Relaxed surfaces of InPaRu2 (Fm-3m)

Miller indices refer to the conventional cell with roughly a = 6.7 Å. A slab's termination, or an adsorbate's site, needn't be the most stable one. Unless it was free, the lattice is the bulk crystal's, which may come from another functional.

A (110) slab (14 In, 14 Pa and 28 Ru atoms), relaxed in r2SCAN+rVV10:
56
Lattice="4.6864 0 0 0 13.2552 0 0 0 29.5593" pbc="T T F"
In 4.303 0 7.501
In 0.397 6.627 7.501
Pa 0.007 3.314 7.687
Pa 0.007 9.941 7.687
Ru 1.759 1.763 7.9
Ru 2.941 4.864 7.9
Ru 2.941 8.39 7.9
Ru 1.759 11.492 7.9
Pa 2.244 0 10.026
Pa 2.456 6.627 10.026
Ru 4.602 1.618 10.141
In 2.35 3.314 10.112
Ru 0.098 5.009 10.141
Ru 0.098 8.246 10.141
In 2.35 9.941 10.112
Ru 4.602 11.636 10.141
In 4.661 0 12.436
Ru 2.327 1.624 12.431
Pa 0.007 3.314 12.393
Ru 2.372 5.003 12.431
In 0.038 6.627 12.436
Ru 2.372 8.251 12.431
Pa 0.007 9.941 12.393
Ru 2.327 11.631 12.431
Pa 2.35 0 14.753
Ru 0.007 1.682 14.753
In 2.35 3.314 14.753
Ru 0.007 4.945 14.753
Pa 2.35 6.627 14.753
Ru 0.007 8.31 14.753
In 2.35 9.941 14.753
Ru 0.007 11.572 14.753
In 0.038 0 17.071
Ru 2.372 1.624 17.076
Pa 0.007 3.314 17.114
Ru 2.327 5.003 17.076
In 4.661 6.627 17.071
Ru 2.327 8.251 17.076
Pa 0.007 9.941 17.114
Ru 2.372 11.631 17.076
Ru 0.098 1.618 19.366
In 2.35 3.314 19.395
Ru 4.602 5.009 19.366
Ru 4.602 8.246 19.366
In 2.35 9.941 19.395
Ru 0.098 11.636 19.366
Pa 2.456 0 19.481
Pa 2.244 6.627 19.481
Ru 2.941 1.763 21.607
Ru 1.759 4.864 21.607
Ru 1.759 8.39 21.607
Ru 2.941 11.492 21.607
Pa 0.007 3.314 21.82
Pa 0.007 9.941 21.82
In 0.397 0 22.006
In 4.303 6.627 22.006

A (331) slab (14 In, 14 Pa and 28 Ru atoms), relaxed in r2SCAN+rVV10:
56
Lattice="9.3729 0 0 2.3432 10.2138 0 0 0 26.1434" pbc="T T F"
In 2.534 10.175 7.73
Ru 10.131 8.15 8.281
Pa 2.66 6.94 8.399
Pa 7.054 7.166 8.627
Ru 4.996 8.953 8.672
In 6.79 3.792 9.038
Ru 8.792 5.677 8.972
In 2.041 3.814 9.065
Ru 4.321 5.474 9.139
Ru 8.81 1.886 9.663
Pa 6.916 0.514 9.798
Pa 2.514 0.704 9.9
Ru 4.471 2.628 9.993
Ru 2.42 9.125 10.476
Ru 7.187 9.186 10.547
In 4.696 7.558 10.947
In 9.438 7.555 10.87
Ru 2.291 5.909 11.266
Ru 7.039 5.98 11.258
Pa 9.269 4.27 11.476
Ru 2.173 2.674 11.727
Pa 4.652 4.311 11.686
Ru 7.053 2.717 11.994
In 9.318 1.057 12.238
In 4.771 1.127 12.328
Ru 9.377 9.715 12.655
Ru 4.702 9.876 12.694
Pa 2.331 8.072 13.025
Pa 7.042 8.055 13.118
Ru 4.671 6.251 13.449
Ru 9.369 6.412 13.489
In 2.258 4.786 13.815
In 7.084 4.856 13.905
Ru 9.35 3.196 14.15
Ru 4.857 3.239 14.417
Pa 2.377 1.603 14.458
Pa 7.134 1.643 14.667
Ru 4.738 0.004 14.877
Ru 2.333 10.147 14.885
In 4.677 8.569 15.196
In 9.308 8.572 15.274
Ru 2.186 6.941 15.596
Ru 6.953 7.002 15.668
Ru 2.558 3.285 16.151
Pa 4.515 5.209 16.243
Pa 9.487 5.399 16.346
Ru 7.592 4.028 16.48
Ru 2.708 0.439 17.005
In 4.989 2.099 17.078
In 9.613 2.121 17.106
Ru 7.611 0.237 17.171
Ru 4.377 7.174 17.471
Pa 2.319 8.961 17.516
Pa 6.713 9.187 17.744
Ru 8.615 7.977 17.863
In 6.839 5.952 18.413

A (111) slab (8 In, 8 Pa and 16 Ru atoms), relaxed in r2SCAN+rVV10:
32
Lattice="4.6864 0 0 0 8.1171 0 0 0 30.8058" pbc="T T F"
In 0.193 7.996 7.671
Ru 2.67 6.737 8.916
Ru 0.469 2.299 8.967
Pa 4.453 5.34 9.445
Pa 2.474 1.392 9.541
Ru 1.703 4.39 10.34
Ru 4.594 0.04 10.682
In 4.652 2.689 11.636
In 2.276 6.823 11.6
Ru 2.365 1.35 12.604
Ru 4.606 5.422 12.555
Pa 2.339 4.073 13.392
Pa 4.674 8.108 13.481
Ru 0.03 2.717 14.447
Ru 2.349 6.74 14.47
In 2.349 1.384 15.396
In 0.006 5.38 15.372
Ru 0.006 0.025 16.298
Ru 2.373 4.048 16.32
Pa 2.331 6.774 17.286
Pa 4.682 2.691 17.376
Ru 2.263 1.343 18.213
Ru 0.022 5.414 18.164
In 2.309 4.075 19.131
In 4.62 8.059 19.168
Ru 2.251 6.725 20.085
Ru 4.046 2.375 20.427
Pa 0.131 5.372 21.226
Pa 2.11 1.424 21.322
Ru 2.812 4.466 21.8
Ru 0.326 0.027 21.851
In 2.536 6.886 23.096

A (210) slab (14 In, 14 Pa and 28 Ru atoms), relaxed in r2SCAN+rVV10:
56
Lattice="8.1171 0 0 -2.7057 12.1003 0 0 0 25.8739" pbc="T T F"
Ru -0.845 5.274 8.062
In 4.005 1.794 8.317
Ru 6.71 2.203 8.327
In 6.344 7.862 8.305
Pa 5.124 4.827 8.541
Pa -0.728 11.23 8.485
Ru 1.485 1.253 9.163
Ru 2.962 4.129 9.444
Ru 3.363 7.127 9.596
In 2.344 9.729 9.59
Ru 5.007 9.917 9.619
Pa 6.656 0.48 9.744
Pa 1.142 6.712 9.83
In 0.089 3.586 10.03
Ru -0.282 9.517 10.071
Ru 3.957 0.027 10.681
Ru -1.269 6.027 10.73
Ru 5.417 2.973 10.804
Pa 5.355 8.429 11.429
Pa 2.798 2.402 11.516
In -1.546 11.553 11.488
In 4.105 5.354 11.609
Ru 3.741 10.937 12.039
Ru 1.163 4.777 12.232
Ru 0.011 1.822 12.287
Ru 2.593 7.55 12.473
Pa 1.261 10.242 12.768
In 5.411 1.21 12.937
In 0 7.26 12.937
Pa 6.857 4.279 13.106
Ru 5.524 6.971 13.401
Ru 2.695 0.599 13.587
Ru -1.163 9.744 13.642
Ru 4.376 3.583 13.835
In 4.012 9.166 14.265
Pa 8.024 0.018 14.358
In 1.546 2.968 14.386
Pa 2.762 6.092 14.445
Ru 1.269 8.494 15.144
Ru 2.7 11.547 15.07
Ru 6.866 2.393 15.193
Ru 0.282 5.003 15.803
In -0.089 10.934 15.844
Pa -1.142 7.808 16.043
Pa 4.166 1.94 16.129
Ru 3.11 4.604 16.255
In 5.773 4.791 16.284
Ru 4.754 7.394 16.278
Ru 5.155 10.391 16.43
Ru 1.221 1.167 16.711
Pa 2.994 9.694 17.333
Pa 0.728 3.29 17.389
Ru 4.113 0.218 17.547
In 6.818 0.627 17.557
In 1.773 6.658 17.568
Ru 0.845 9.246 17.812
